Relaxed structures from a DFT study of an adlayer of CH3O on Si/Ti-terminated C54-TiSi2(131) (axes a < b < c)

They can include metastable forms and reference structures, such as a clean host or a free molecule. Learned potentials proposed many of the starting structures, and made any amorphous part.

A slab (CH3OSi48Ti24), relaxed in rev-vdW-DF2 with the first 36 atoms held:
77
Lattice="11.2998 0 0 -0.3276 9.7828 0 0 0 25" pbc="T T F"
Ti 2.534 0.134 6.02
Si -0.004 1.211 6
Si 8.731 2.317 6.04
Ti 6.192 3.394 6.02
Si 3.653 4.472 6
Si 1.088 5.578 6.04
Ti 9.849 6.655 6.02
Si 7.311 7.733 6
Si 4.746 8.839 6.04
Si 6.667 0.95 6.575
Si 4.103 2.057 6.615
Ti 1.564 3.134 6.596
Si 10.325 4.211 6.575
Si 7.76 5.317 6.615
Ti 5.221 6.395 6.596
Si 2.682 7.472 6.575
Si 0.117 8.578 6.615
Ti 8.879 9.656 6.596
Si 4.083 0.167 8.302
Si 1.518 1.274 8.342
Ti 10.279 2.351 8.322
Si 7.74 3.428 8.302
Si 5.175 4.535 8.342
Ti 2.636 5.612 8.322
Si 0.098 6.689 8.302
Si 8.832 7.796 8.342
Ti 6.294 8.873 8.322
Si 8.189 1.013 8.918
Ti 5.651 2.09 8.898
Si 3.112 3.168 8.878
Si 0.547 4.274 8.918
Ti 9.308 5.351 8.898
Si 6.769 6.428 8.878
Si 4.204 7.535 8.918
Ti 1.666 8.612 8.898
Si 10.427 9.69 8.878
Si 0.517 2.389 10.627
Si 4.175 5.654 10.634
Si 7.829 8.91 10.625
Si 5.597 0.269 10.695
Ti 3.047 1.333 10.68
Si 9.256 3.52 10.686
Ti 6.71 4.59 10.673
Si 1.619 6.783 10.683
Ti 10.359 7.852 10.685
Ti 9.743 1.032 11.179
Si 7.237 2.14 11.2
Ti 2.084 4.302 11.184
Si 10.888 5.408 11.176
Ti 5.746 7.572 11.21
Si 3.247 8.671 11.181
Si 4.613 3.263 11.29
Si 8.264 6.52 11.289
Si 0.629 9.782 11.272
Ti 7.136 0.27 12.902
Si 4.675 1.298 12.919
Ti 10.785 3.54 12.886
Si 8.351 4.532 12.893
Si 5.631 5.735 12.947
Ti 3.146 6.814 12.902
Si 0.699 7.804 12.905
Si 1.979 2.473 12.976
Si 9.28 9.002 12.968
Ti 2.55 0.003 13.444
Ti 9.867 6.523 13.439
Si -0.035 1.044 13.466
Si 8.8 2.046 13.51
Si 3.542 4.326 13.455
Si 1.101 5.365 13.512
Si 7.275 7.561 13.499
Si 4.75 8.651 13.525
Ti 6.199 3.294 13.633
O 6.238 3.477 15.407
C 6.296 3.913 16.733
H 6.609 4.971 16.77
H 5.305 3.818 17.206
H 7.022 3.304 17.298

A slab (CH3OSi48Ti24), relaxed in rev-vdW-DF2 with the first 36 atoms held:
77
Lattice="11.2998 0 0 -0.3276 9.7828 0 0 0 25" pbc="T T F"
Ti 2.534 0.134 6.02
Si -0.004 1.211 6
Si 8.731 2.317 6.04
Ti 6.192 3.394 6.02
Si 3.653 4.472 6
Si 1.088 5.578 6.04
Ti 9.849 6.655 6.02
Si 7.311 7.733 6
Si 4.746 8.839 6.04
Si 6.667 0.95 6.575
Si 4.103 2.057 6.615
Ti 1.564 3.134 6.596
Si 10.325 4.211 6.575
Si 7.76 5.317 6.615
Ti 5.221 6.395 6.596
Si 2.682 7.472 6.575
Si 0.117 8.578 6.615
Ti 8.879 9.656 6.596
Si 4.083 0.167 8.302
Si 1.518 1.274 8.342
Ti 10.279 2.351 8.322
Si 7.74 3.428 8.302
Si 5.175 4.535 8.342
Ti 2.636 5.612 8.322
Si 0.098 6.689 8.302
Si 8.832 7.796 8.342
Ti 6.294 8.873 8.322
Si 8.189 1.013 8.918
Ti 5.651 2.09 8.898
Si 3.112 3.168 8.878
Si 0.547 4.274 8.918
Ti 9.308 5.351 8.898
Si 6.769 6.428 8.878
Si 4.204 7.535 8.918
Ti 1.666 8.612 8.898
Si 10.427 9.69 8.878
Si 0.518 2.389 10.627
Si 4.176 5.654 10.634
Si 7.829 8.91 10.625
Si 5.597 0.269 10.694
Ti 3.048 1.333 10.68
Si 9.256 3.519 10.686
Ti 6.71 4.59 10.674
Si 1.619 6.783 10.683
Ti 10.359 7.853 10.685
Ti 9.743 1.032 11.178
Si 7.236 2.141 11.202
Ti 2.085 4.302 11.184
Si 10.888 5.408 11.176
Ti 5.746 7.572 11.211
Si 3.247 8.671 11.181
Si 4.613 3.263 11.288
Si 8.264 6.52 11.289
Si 0.63 9.782 11.271
Ti 7.136 0.271 12.902
Si 4.675 1.299 12.918
Ti 10.785 3.54 12.886
Si 8.351 4.532 12.892
Si 5.631 5.735 12.95
Ti 3.146 6.813 12.902
Si 0.699 7.804 12.905
Si 1.98 2.474 12.977
Si 9.28 9.002 12.968
Ti 2.55 0.003 13.444
Ti 9.867 6.523 13.439
Si -0.034 1.044 13.466
Si 8.803 2.043 13.511
Si 3.545 4.325 13.455
Si 1.101 5.365 13.512
Si 7.276 7.56 13.5
Si 4.75 8.651 13.524
Ti 6.202 3.292 13.632
O 6.287 3.447 15.407
C 6.495 3.801 16.743
H 6.77 4.868 16.813
H 7.308 3.191 17.172
H 5.574 3.631 17.326

A slab (CH3OSi48Ti24), relaxed in rev-vdW-DF2 with the first 36 atoms held:
77
Lattice="11.2998 0 0 -0.3276 9.7828 0 0 0 25" pbc="T T F"
Ti 2.534 0.134 6.02
Si -0.004 1.211 6
Si 8.731 2.317 6.04
Ti 6.192 3.394 6.02
Si 3.653 4.472 6
Si 1.088 5.578 6.04
Ti 9.849 6.655 6.02
Si 7.311 7.733 6
Si 4.746 8.839 6.04
Si 6.667 0.95 6.575
Si 4.103 2.057 6.615
Ti 1.564 3.134 6.596
Si 10.325 4.211 6.575
Si 7.76 5.317 6.615
Ti 5.221 6.395 6.596
Si 2.682 7.472 6.575
Si 0.117 8.578 6.615
Ti 8.879 9.656 6.596
Si 4.083 0.167 8.302
Si 1.518 1.274 8.342
Ti 10.279 2.351 8.322
Si 7.74 3.428 8.302
Si 5.175 4.535 8.342
Ti 2.636 5.612 8.322
Si 0.098 6.689 8.302
Si 8.832 7.796 8.342
Ti 6.294 8.873 8.322
Si 8.189 1.013 8.918
Ti 5.651 2.09 8.898
Si 3.112 3.168 8.878
Si 0.547 4.274 8.918
Ti 9.308 5.351 8.898
Si 6.769 6.428 8.878
Si 4.204 7.535 8.918
Ti 1.666 8.612 8.898
Si 10.427 9.69 8.878
Si 0.518 2.393 10.634
Si 4.172 5.649 10.625
Si 7.832 8.911 10.627
Si 5.598 0.259 10.686
Ti 3.053 1.33 10.674
Si 9.261 3.522 10.683
Ti 6.702 4.591 10.686
Si 1.612 6.791 10.695
Ti 10.362 7.855 10.68
Ti 9.727 1.041 11.184
Si 7.23 2.147 11.176
Ti 2.088 4.311 11.21
Si 10.889 5.41 11.181
Ti 5.758 7.554 11.179
Si 3.252 8.662 11.199
Si 0.956 0.002 11.291
Si 4.607 3.259 11.289
Si 8.272 6.521 11.272
Ti 7.127 0.279 12.886
Si 4.693 1.271 12.894
Si 1.973 2.474 12.948
Ti 10.788 3.553 12.902
Si 8.341 4.543 12.905
Ti 3.151 6.792 12.902
Si 0.69 7.82 12.919
Si 5.622 5.741 12.968
Si 9.294 8.995 12.976
Ti 6.21 3.262 13.44
Ti 9.865 6.525 13.444
Si 11.184 1.065 13.455
Si 8.743 2.104 13.512
Si 3.617 4.3 13.499
Si 1.092 5.39 13.524
Si 7.28 7.566 13.467
Si 4.814 8.568 13.509
Ti 2.541 0.033 13.634
O 2.572 0.216 15.408
C 2.607 0.654 16.735
H 3.008 1.68 16.785
H 1.589 0.649 17.161
H 2.921 9.77 17.336

A slab (CH3OSi48Ti24), relaxed in rev-vdW-DF2 with the first 36 atoms held:
77
Lattice="11.2998 0 0 -0.3276 9.7828 0 0 0 25" pbc="T T F"
Ti 2.534 0.134 6.02
Si -0.004 1.211 6
Si 8.731 2.317 6.04
Ti 6.192 3.394 6.02
Si 3.653 4.472 6
Si 1.088 5.578 6.04
Ti 9.849 6.655 6.02
Si 7.311 7.733 6
Si 4.746 8.839 6.04
Si 6.667 0.95 6.575
Si 4.103 2.057 6.615
Ti 1.564 3.134 6.596
Si 10.325 4.211 6.575
Si 7.76 5.317 6.615
Ti 5.221 6.395 6.596
Si 2.682 7.472 6.575
Si 0.117 8.578 6.615
Ti 8.879 9.656 6.596
Si 4.083 0.167 8.302
Si 1.518 1.274 8.342
Ti 10.279 2.351 8.322
Si 7.74 3.428 8.302
Si 5.175 4.535 8.342
Ti 2.636 5.612 8.322
Si 0.098 6.689 8.302
Si 8.832 7.796 8.342
Ti 6.294 8.873 8.322
Si 8.189 1.013 8.918
Ti 5.651 2.09 8.898
Si 3.112 3.168 8.878
Si 0.547 4.274 8.918
Ti 9.308 5.351 8.898
Si 6.769 6.428 8.878
Si 4.204 7.535 8.918
Ti 1.666 8.612 8.898
Si 10.427 9.69 8.878
Si 0.518 2.393 10.633
Si 4.172 5.649 10.625
Si 7.832 8.911 10.627
Si 5.598 0.259 10.686
Ti 3.053 1.33 10.673
Si 9.261 3.522 10.683
Ti 6.702 4.591 10.686
Si 1.611 6.791 10.695
Ti 10.362 7.855 10.68
Ti 9.727 1.041 11.184
Si 7.23 2.147 11.176
Ti 2.088 4.311 11.21
Si 10.889 5.41 11.181
Ti 5.758 7.554 11.179
Si 3.252 8.662 11.198
Si 0.956 0.002 11.291
Si 4.607 3.259 11.288
Si 8.272 6.521 11.272
Ti 7.128 0.279 12.886
Si 4.693 1.272 12.894
Si 1.973 2.474 12.946
Ti 10.788 3.553 12.902
Si 8.341 4.543 12.905
Ti 3.151 6.792 12.902
Si 0.69 7.819 12.919
Si 5.623 5.741 12.968
Si 9.294 8.995 12.976
Ti 6.209 3.263 13.439
Ti 9.865 6.525 13.444
Si 11.184 1.065 13.455
Si 8.743 2.105 13.512
Si 3.617 4.3 13.499
Si 1.093 5.39 13.525
Si 7.279 7.566 13.467
Si 4.813 8.57 13.509
Ti 2.541 0.034 13.633
O 2.559 0.228 15.406
C 2.552 0.696 16.723
H 2.985 1.71 16.766
H 1.517 0.735 17.104
H 3.145 0.024 17.366

A slab (CH3OSi48Ti24), relaxed in rev-vdW-DF2 with the first 36 atoms held:
77
Lattice="11.2998 0 0 -0.3276 9.7828 0 0 0 25" pbc="T T F"
Ti 2.534 0.134 6.02
Si -0.004 1.211 6
Si 8.731 2.317 6.04
Ti 6.192 3.394 6.02
Si 3.653 4.472 6
Si 1.088 5.578 6.04
Ti 9.849 6.655 6.02
Si 7.311 7.733 6
Si 4.746 8.839 6.04
Si 6.667 0.95 6.575
Si 4.103 2.057 6.615
Ti 1.564 3.134 6.596
Si 10.325 4.211 6.575
Si 7.76 5.317 6.615
Ti 5.221 6.395 6.596
Si 2.682 7.472 6.575
Si 0.117 8.578 6.615
Ti 8.879 9.656 6.596
Si 4.083 0.167 8.302
Si 1.518 1.274 8.342
Ti 10.279 2.351 8.322
Si 7.74 3.428 8.302
Si 5.175 4.535 8.342
Ti 2.636 5.612 8.322
Si 0.098 6.689 8.302
Si 8.832 7.796 8.342
Ti 6.294 8.873 8.322
Si 8.189 1.013 8.918
Ti 5.651 2.09 8.898
Si 3.112 3.168 8.878
Si 0.547 4.274 8.918
Ti 9.308 5.351 8.898
Si 6.769 6.428 8.878
Si 4.204 7.535 8.918
Ti 1.666 8.612 8.898
Si 10.427 9.69 8.878
Si 0.518 2.393 10.634
Si 4.172 5.649 10.625
Si 7.832 8.911 10.627
Si 5.598 0.259 10.686
Ti 3.053 1.33 10.673
Si 9.261 3.522 10.683
Ti 6.702 4.591 10.686
Si 1.612 6.791 10.695
Ti 10.362 7.855 10.68
Ti 9.727 1.041 11.184
Si 7.23 2.147 11.176
Ti 2.088 4.311 11.21
Si 10.889 5.41 11.181
Ti 5.758 7.554 11.179
Si 3.252 8.662 11.199
Si 0.956 0.002 11.291
Si 4.606 3.259 11.289
Si 8.272 6.521 11.272
Ti 7.128 0.279 12.886
Si 4.694 1.271 12.893
Si 1.973 2.474 12.946
Ti 10.788 3.553 12.902
Si 8.341 4.543 12.905
Ti 3.151 6.792 12.902
Si 0.69 7.82 12.919
Si 5.623 5.741 12.968
Si 9.294 8.995 12.976
Ti 6.209 3.262 13.439
Ti 9.865 6.525 13.444
Si 11.185 1.065 13.455
Si 8.743 2.104 13.512
Si 3.618 4.3 13.499
Si 1.093 5.39 13.524
Si 7.28 7.566 13.467
Si 4.814 8.568 13.51
Ti 2.542 0.033 13.633
O 2.575 0.221 15.406
C 2.614 0.667 16.731
H 3.005 1.698 16.771
H 1.599 0.655 17.163
H 3.267 0.011 17.33

A slab (C3H9O3Si48Ti24), relaxed in rev-vdW-DF2 with the first 36 atoms held:
87
Lattice="11.2998 0 0 -0.3276 9.7828 0 0 0 25" pbc="T T F"
Ti 2.534 0.134 6.02
Si -0.004 1.211 6
Si 8.731 2.317 6.04
Ti 6.192 3.394 6.02
Si 3.653 4.472 6
Si 1.088 5.578 6.04
Ti 9.849 6.655 6.02
Si 7.311 7.733 6
Si 4.746 8.839 6.04
Si 6.667 0.95 6.575
Si 4.103 2.057 6.615
Ti 1.564 3.134 6.596
Si 10.325 4.211 6.575
Si 7.76 5.317 6.615
Ti 5.221 6.395 6.596
Si 2.682 7.472 6.575
Si 0.117 8.578 6.615
Ti 8.879 9.656 6.596
Si 4.083 0.167 8.302
Si 1.518 1.274 8.342
Ti 10.279 2.351 8.322
Si 7.74 3.428 8.302
Si 5.175 4.535 8.342
Ti 2.636 5.612 8.322
Si 0.098 6.689 8.302
Si 8.832 7.796 8.342
Ti 6.294 8.873 8.322
Si 8.189 1.013 8.918
Ti 5.651 2.09 8.898
Si 3.112 3.168 8.878
Si 0.547 4.274 8.918
Ti 9.308 5.351 8.898
Si 6.769 6.428 8.878
Si 4.204 7.535 8.918
Ti 1.666 8.612 8.898
Si 10.427 9.69 8.878
Si 0.52 2.384 10.632
Si 4.178 5.645 10.632
Si 7.835 8.906 10.632
Si 5.59 0.268 10.7
Ti 3.057 1.332 10.669
Si 9.247 3.528 10.699
Ti 6.714 4.593 10.669
Si 1.605 6.789 10.7
Ti 10.372 7.854 10.669
Ti 9.736 1.038 11.165
Si 7.233 2.14 11.192
Ti 2.094 4.299 11.166
Si 10.89 5.401 11.192
Ti 5.751 7.56 11.165
Si 3.248 8.662 11.192
Si 4.618 3.256 11.288
Si 8.275 6.518 11.288
Si 0.633 9.778 11.288
Ti 7.127 0.264 12.898
Si 4.685 1.277 12.9
Ti 10.785 3.525 12.898
Si 8.342 4.537 12.899
Ti 3.142 6.786 12.898
Si 0.7 7.798 12.9
Si 1.966 2.476 12.951
Si 5.623 5.737 12.951
Si 9.28 8.998 12.951
Si 11.184 1.039 13.455
Si 8.771 2.062 13.505
Si 3.542 4.3 13.455
Si 1.128 5.324 13.505
Si 7.198 7.561 13.455
Si 4.786 8.585 13.505
Ti 2.538 0.023 13.64
Ti 6.196 3.284 13.639
Ti 9.852 6.545 13.64
O 2.615 0.28 15.408
O 6.285 3.544 15.407
O 9.921 6.803 15.408
H 7.229 4.986 16.532
H 3.504 1.741 16.553
C 6.499 4.165 16.643
C 10.083 7.431 16.649
H 10.824 8.245 16.567
C 2.799 0.897 16.65
H 1.835 1.281 17.027
H 5.551 4.58 17.026
H 9.121 7.857 16.984
H 3.204 0.171 17.375
H 6.89 3.433 17.369
H 10.432 6.701 17.398

A slab (C3H9O3Si48Ti24), relaxed in rev-vdW-DF2 with the first 36 atoms held:
87
Lattice="11.2998 0 0 -0.3276 9.7828 0 0 0 25" pbc="T T F"
Ti 2.534 0.134 6.02
Si -0.004 1.211 6
Si 8.731 2.317 6.04
Ti 6.192 3.394 6.02
Si 3.653 4.472 6
Si 1.088 5.578 6.04
Ti 9.849 6.655 6.02
Si 7.311 7.733 6
Si 4.746 8.839 6.04
Si 6.667 0.95 6.575
Si 4.103 2.057 6.615
Ti 1.564 3.134 6.596
Si 10.325 4.211 6.575
Si 7.76 5.317 6.615
Ti 5.221 6.395 6.596
Si 2.682 7.472 6.575
Si 0.117 8.578 6.615
Ti 8.879 9.656 6.596
Si 4.083 0.167 8.302
Si 1.518 1.274 8.342
Ti 10.279 2.351 8.322
Si 7.74 3.428 8.302
Si 5.175 4.535 8.342
Ti 2.636 5.612 8.322
Si 0.098 6.689 8.302
Si 8.832 7.796 8.342
Ti 6.294 8.873 8.322
Si 8.189 1.013 8.918
Ti 5.651 2.09 8.898
Si 3.112 3.168 8.878
Si 0.547 4.274 8.918
Ti 9.308 5.351 8.898
Si 6.769 6.428 8.878
Si 4.204 7.535 8.918
Ti 1.666 8.612 8.898
Si 10.427 9.69 8.878
Si 0.52 2.384 10.632
Si 4.178 5.645 10.632
Si 7.835 8.906 10.632
Si 5.59 0.267 10.699
Ti 3.057 1.332 10.669
Si 9.247 3.528 10.699
Ti 6.714 4.593 10.669
Si 1.605 6.789 10.7
Ti 10.372 7.854 10.67
Ti 9.737 1.038 11.165
Si 7.233 2.14 11.192
Ti 2.094 4.299 11.165
Si 10.89 5.401 11.192
Ti 5.751 7.56 11.165
Si 3.248 8.662 11.193
Si 4.618 3.256 11.288
Si 8.275 6.517 11.288
Si 0.633 9.778 11.288
Ti 7.127 0.264 12.898
Si 4.685 1.276 12.899
Ti 10.784 3.525 12.898
Si 8.342 4.537 12.899
Ti 3.142 6.786 12.898
Si 0.7 7.798 12.9
Si 1.965 2.476 12.951
Si 5.623 5.737 12.952
Si 9.28 8.998 12.951
Si 11.184 1.039 13.455
Si 8.771 2.062 13.505
Si 3.541 4.3 13.455
Si 1.129 5.324 13.505
Si 7.199 7.561 13.455
Si 4.786 8.584 13.505
Ti 2.538 0.024 13.639
Ti 6.195 3.284 13.639
Ti 9.852 6.545 13.639
O 2.622 0.286 15.407
O 6.276 3.537 15.408
O 9.93 6.8 15.408
H 3.534 1.749 16.531
C 2.826 0.909 16.643
H 7.174 4.991 16.554
H 10.829 8.252 16.556
C 6.475 4.142 16.653
C 10.12 7.411 16.652
H 1.87 1.299 17.032
H 5.515 4.516 17.049
H 9.159 7.797 17.034
H 3.239 0.186 17.366
H 6.896 3.412 17.365
H 10.525 6.681 17.373

A slab (C3H9O3Si48Ti24), relaxed in rev-vdW-DF2 with the first 36 atoms held:
87
Lattice="11.2998 0 0 -0.3276 9.7828 0 0 0 25" pbc="T T F"
Ti 2.534 0.134 6.02
Si -0.004 1.211 6
Si 8.731 2.317 6.04
Ti 6.192 3.394 6.02
Si 3.653 4.472 6
Si 1.088 5.578 6.04
Ti 9.849 6.655 6.02
Si 7.311 7.733 6
Si 4.746 8.839 6.04
Si 6.667 0.95 6.575
Si 4.103 2.057 6.615
Ti 1.564 3.134 6.596
Si 10.325 4.211 6.575
Si 7.76 5.317 6.615
Ti 5.221 6.395 6.596
Si 2.682 7.472 6.575
Si 0.117 8.578 6.615
Ti 8.879 9.656 6.596
Si 4.083 0.167 8.302
Si 1.518 1.274 8.342
Ti 10.279 2.351 8.322
Si 7.74 3.428 8.302
Si 5.175 4.535 8.342
Ti 2.636 5.612 8.322
Si 0.098 6.689 8.302
Si 8.832 7.796 8.342
Ti 6.294 8.873 8.322
Si 8.189 1.013 8.918
Ti 5.651 2.09 8.898
Si 3.112 3.168 8.878
Si 0.547 4.274 8.918
Ti 9.308 5.351 8.898
Si 6.769 6.428 8.878
Si 4.204 7.535 8.918
Ti 1.666 8.612 8.898
Si 10.427 9.69 8.878
Si 0.52 2.384 10.632
Si 4.178 5.645 10.632
Si 7.835 8.906 10.632
Si 5.59 0.267 10.699
Ti 3.057 1.332 10.669
Si 9.247 3.529 10.7
Ti 6.714 4.593 10.67
Si 1.605 6.789 10.699
Ti 10.372 7.854 10.67
Ti 9.737 1.038 11.166
Si 7.233 2.14 11.192
Ti 2.094 4.299 11.165
Si 10.89 5.402 11.194
Ti 5.752 7.56 11.166
Si 3.248 8.662 11.193
Si 4.618 3.256 11.288
Si 8.275 6.517 11.287
Si 0.633 9.778 11.288
Ti 7.127 0.264 12.898
Si 4.684 1.276 12.898
Ti 10.785 3.525 12.898
Si 8.342 4.538 12.901
Ti 3.142 6.786 12.898
Si 0.7 7.798 12.898
Si 1.965 2.476 12.951
Si 5.623 5.737 12.952
Si 9.28 8.999 12.953
Si 11.184 1.038 13.455
Si 8.771 2.063 13.504
Si 3.542 4.299 13.454
Si 1.131 5.321 13.506
Si 7.201 7.56 13.455
Si 4.787 8.583 13.506
Ti 2.538 0.023 13.639
Ti 6.194 3.283 13.639
Ti 9.855 6.544 13.639
O 2.621 0.281 15.408
O 6.26 3.533 15.409
O 9.965 6.789 15.408
H 3.559 1.716 16.546
H 10.867 8.266 16.522
C 2.82 0.901 16.646
H 7.145 4.966 16.59
C 6.412 4.143 16.659
C 10.257 7.355 16.654
H 1.87 1.325 17.013
H 5.446 4.555 16.998
H 9.322 7.623 17.175
H 10.818 6.634 17.272
H 3.192 0.167 17.38
H 6.768 3.406 17.398

A slab (C3H9O3Si48Ti24), relaxed in rev-vdW-DF2 with the first 36 atoms held:
87
Lattice="11.2998 0 0 -0.3276 9.7828 0 0 0 25" pbc="T T F"
Ti 2.534 0.134 6.02
Si -0.004 1.211 6
Si 8.731 2.317 6.04
Ti 6.192 3.394 6.02
Si 3.653 4.472 6
Si 1.088 5.578 6.04
Ti 9.849 6.655 6.02
Si 7.311 7.733 6
Si 4.746 8.839 6.04
Si 6.667 0.95 6.575
Si 4.103 2.057 6.615
Ti 1.564 3.134 6.596
Si 10.325 4.211 6.575
Si 7.76 5.317 6.615
Ti 5.221 6.395 6.596
Si 2.682 7.472 6.575
Si 0.117 8.578 6.615
Ti 8.879 9.656 6.596
Si 4.083 0.167 8.302
Si 1.518 1.274 8.342
Ti 10.279 2.351 8.322
Si 7.74 3.428 8.302
Si 5.175 4.535 8.342
Ti 2.636 5.612 8.322
Si 0.098 6.689 8.302
Si 8.832 7.796 8.342
Ti 6.294 8.873 8.322
Si 8.189 1.013 8.918
Ti 5.651 2.09 8.898
Si 3.112 3.168 8.878
Si 0.547 4.274 8.918
Ti 9.308 5.351 8.898
Si 6.769 6.428 8.878
Si 4.204 7.535 8.918
Ti 1.666 8.612 8.898
Si 10.427 9.69 8.878
Si 0.52 2.384 10.632
Si 4.178 5.645 10.632
Si 7.835 8.906 10.632
Si 5.59 0.267 10.699
Ti 3.057 1.332 10.669
Si 9.247 3.528 10.7
Ti 6.714 4.593 10.669
Si 1.605 6.789 10.699
Ti 10.372 7.854 10.669
Ti 9.736 1.038 11.165
Si 7.233 2.14 11.192
Ti 2.094 4.299 11.165
Si 10.89 5.401 11.192
Ti 5.751 7.56 11.166
Si 3.248 8.662 11.192
Si 4.618 3.256 11.288
Si 8.275 6.517 11.288
Si 0.633 9.778 11.289
Ti 7.127 0.264 12.898
Si 4.684 1.276 12.899
Ti 10.785 3.524 12.898
Si 8.342 4.537 12.9
Ti 3.142 6.785 12.898
Si 0.7 7.798 12.899
Si 1.966 2.475 12.951
Si 5.623 5.736 12.952
Si 9.28 8.998 12.951
Si 11.184 1.039 13.455
Si 8.771 2.063 13.505
Si 3.541 4.3 13.455
Si 1.129 5.324 13.505
Si 7.199 7.56 13.455
Si 4.786 8.584 13.505
Ti 2.538 0.022 13.64
Ti 6.195 3.282 13.64
Ti 9.853 6.544 13.639
O 2.611 0.283 15.408
O 6.265 3.534 15.409
O 9.931 6.8 15.408
C 2.783 0.92 16.643
H 3.625 1.631 16.587
H 7.226 4.916 16.593
C 10.114 7.419 16.649
H 10.865 8.224 16.564
C 6.43 4.154 16.653
H 1.867 1.474 16.913
H 5.489 4.645 16.958
H 9.162 7.856 16.997
H 2.994 0.172 17.426
H 6.706 3.405 17.414
H 10.462 6.68 17.391

A slab (C6H18O6Si48Ti24), relaxed in rev-vdW-DF2 with the first 36 atoms held:
102
Lattice="11.2998 0 0 -0.3276 9.7828 0 0 0 25" pbc="T T F"
Ti 2.534 0.134 6.02
Si -0.004 1.211 6
Si 8.731 2.317 6.04
Ti 6.192 3.394 6.02
Si 3.653 4.472 6
Si 1.088 5.578 6.04
Ti 9.849 6.655 6.02
Si 7.311 7.733 6
Si 4.746 8.839 6.04
Si 6.667 0.95 6.575
Si 4.103 2.057 6.615
Ti 1.564 3.134 6.596
Si 10.325 4.211 6.575
Si 7.76 5.317 6.615
Ti 5.221 6.395 6.596
Si 2.682 7.472 6.575
Si 0.117 8.578 6.615
Ti 8.879 9.656 6.596
Si 4.083 0.167 8.302
Si 1.518 1.274 8.342
Ti 10.279 2.351 8.322
Si 7.74 3.428 8.302
Si 5.175 4.535 8.342
Ti 2.636 5.612 8.322
Si 0.098 6.689 8.302
Si 8.832 7.796 8.342
Ti 6.294 8.873 8.322
Si 8.189 1.013 8.918
Ti 5.651 2.09 8.898
Si 3.112 3.168 8.878
Si 0.547 4.274 8.918
Ti 9.308 5.351 8.898
Si 6.769 6.428 8.878
Si 4.204 7.535 8.918
Ti 1.666 8.612 8.898
Si 10.427 9.69 8.878
Ti 3.065 1.295 10.634
Si 0.532 2.392 10.604
Si 4.165 5.653 10.617
Si 7.834 8.923 10.621
Si 5.583 0.216 10.667
Si 9.245 3.532 10.677
Ti 6.711 4.616 10.689
Si 1.589 6.791 10.697
Ti 10.371 7.863 10.674
Si 7.178 2.104 11.118
Si 4.653 3.206 11.149
Si 10.827 5.4 11.183
Si 8.27 6.54 11.248
Ti 5.758 7.551 11.172
Si 3.248 8.627 11.201
Si 0.668 9.759 11.169
Ti 9.746 1.048 11.278
Ti 2.056 4.333 11.316
Si 4.625 1.237 12.838
Ti 7.091 0.234 12.905
Si 2.008 2.355 12.882
Ti 10.812 3.492 12.905
Ti 3.136 6.747 12.933
Si 0.647 7.846 12.87
Si 9.308 8.941 12.943
Si 8.241 4.707 13.024
Si 5.649 5.799 13.008
Si 8.585 2.365 13.115
Si 3.763 4.1 13.188
Si 0.028 0.925 13.471
Si 0.956 5.436 13.516
Si 7.224 7.597 13.485
Si 4.779 8.533 13.523
Ti 2.21 9.761 13.642
Ti 6.12 3.261 13.653
Ti 9.852 6.561 13.696
O 7.68 1.581 14.441
O 10.779 2.118 14.701
O 2.256 5.843 14.701
O 2.77 0.089 15.436
O 5.931 3.501 15.461
O 9.845 6.807 15.489
H 1.26 2.532 15.727
C 8.002 1.38 15.835
H 8.815 0.643 15.906
C 0.191 2.34 15.928
H 1.405 7.362 15.862
C 2.008 6.447 15.981
H 7.094 1.007 16.329
H 8.303 2.339 16.277
H 5.565 5.361 16.29
H 11.045 3.218 16.419
H 2.981 6.709 16.422
H 4.25 4.158 16.472
C 5.35 4.289 16.461
C 3.458 0.387 16.611
H 3.813 1.435 16.601
H 0.101 1.453 16.577
H 1.476 5.729 16.625
C 9.736 7.511 16.686
H 10.413 8.387 16.685
H 4.013 9.509 16.715
H 8.699 7.871 16.827
H 2.806 0.24 17.492
H 5.746 4.003 17.453
H 10 6.865 17.543
